Relaxed point defects in Ba3Sr4O7 (Immm)

Each is one defect in a periodic cell, named by the atoms that it adds and removes. Nearby atoms may have rearranged, and its site needn't be the most stable one. Unless it was free, the lattice is the bulk crystal's, which may come from another functional.

One interstitial Ca atom (Ba18CaO42Sr24, charge +2), loosely relaxed in r2SCAN:
85
Lattice="-11.2887 0 0 -3.7629 -10.6728 0 -1.8815 -2.6682 13.2331" pbc="T T T"
O -3.772 -8.021 0.037
Ba -11.299 -5.321 0.007
Ba -7.515 -5.339 0.007
O -11.257 -2.627 0.027
O -7.567 -2.634 0.015
Ba -3.771 -0.014 0.003
O -3.753 -2.77 0.128
O -13.176 -10.697 1.942
O -9.455 -10.641 1.947
O -5.594 -10.634 1.944
Sr -13.201 -7.955 1.892
Sr -9.414 -7.984 1.889
Sr -5.623 -7.997 1.881
Ca -3.757 -4.064 1.935
Sr -9.406 -2.64 1.893
Sr -5.998 -2.394 1.869
Sr -1.536 -2.374 1.883
O -13.263 -5.317 1.952
O -9.407 -5.338 1.953
O -5.557 -5.292 1.952
O -11.318 -7.959 3.705
O -7.517 -8.016 3.717
O -3.777 -8.027 3.687
O -3.753 -2.76 3.706
O -11.25 -2.627 3.709
O -7.566 -2.629 3.709
Ba -7.534 -10.694 3.82
Ba -11.308 -5.313 3.842
Ba -7.511 -5.329 3.828
Ba -15.001 -10.613 3.897
Ba -11.329 -10.591 3.885
Ba -3.766 -5.607 4.333
Sr -13.103 -8.056 5.744
Sr -5.723 -8.108 5.68
Sr -9.406 -7.995 5.66
Sr -9.402 -2.667 5.666
Sr -5.658 -2.679 5.681
Sr -1.876 -2.674 5.683
O -9.397 -10.711 5.848
O -13.16 -10.652 5.92
O -5.667 -10.69 5.891
O -9.406 -5.336 5.852
O -5.695 -5.351 5.958
O -13.128 -5.337 5.972
O -11.263 -8.021 7.329
O -7.551 -8.036 7.331
O -3.769 -7.961 7.29
O -11.288 -2.653 7.344
O -7.524 -2.685 7.331
O -3.767 -2.693 7.336
Sr -15.04 -10.701 7.547
Sr -7.568 -10.716 7.535
Sr -7.564 -5.343 7.542
Sr -11.264 -10.708 7.558
Sr -11.252 -5.324 7.558
Sr -3.762 -5.324 7.697
Ba -5.654 -8.019 9.238
Ba -13.127 -8.008 9.374
Ba -9.433 -8.024 9.363
Ba -9.382 -2.686 9.358
Ba -5.673 -2.713 9.377
Ba -1.88 -2.667 9.366
O -13.154 -10.685 9.506
O -9.419 -10.715 9.516
O -9.4 -5.346 9.535
O -5.645 -10.658 9.569
O -5.626 -5.375 9.594
O -13.194 -5.331 9.552
Sr -14.976 -10.706 11.234
O -7.591 -8.005 11.213
O -3.698 -8.01 11.198
O -11.27 -2.637 11.233
Sr -7.602 -10.758 11.267
Sr -11.284 -10.659 11.344
O -11.29 -7.999 11.326
Sr -11.283 -5.334 11.336
Sr -7.555 -5.346 11.321
Sr -3.741 -5.342 11.343
O -7.518 -2.709 11.312
O -3.79 -2.689 11.289
Ba -5.643 -8.243 12.755
Ba -16.88 -13.271 13.157
Ba -13.213 -13.252 13.183
O -9.408 -10.687 13.218
O -13.187 -10.63 13.217
